Relaxed crystal structures

MnCo2 (I4/mmm), relaxed in r2SCAN:
{"group": "I4/mmm", "cell": {"a": 4.035, "c": 17.158}, "sites": [["Mn", "2a", 0, 0, 0], ["Mn", "2b", 0, 0, 0.5], ["Mn", "4e", 0, 0, 0.1674], ["Co", "4e", 0, 0, 0.3338], ["Co", "4d", 0, 0.5, 0.25], ["Co", "8g", 0, 0.5, 0.0872]]}

MnCo2 (P4/mmm), relaxed in r2SCAN:
{"group": "P4/mmm", "cell": {"a": 2.852, "c": 8.604}, "sites": [["Co", "1a", 0, 0, 0], ["Co", "2h", 0.5, 0.5, 0.1554], ["Mn", "2g", 0, 0, 0.3354], ["Co", "1d", 0.5, 0.5, 0.5]]}
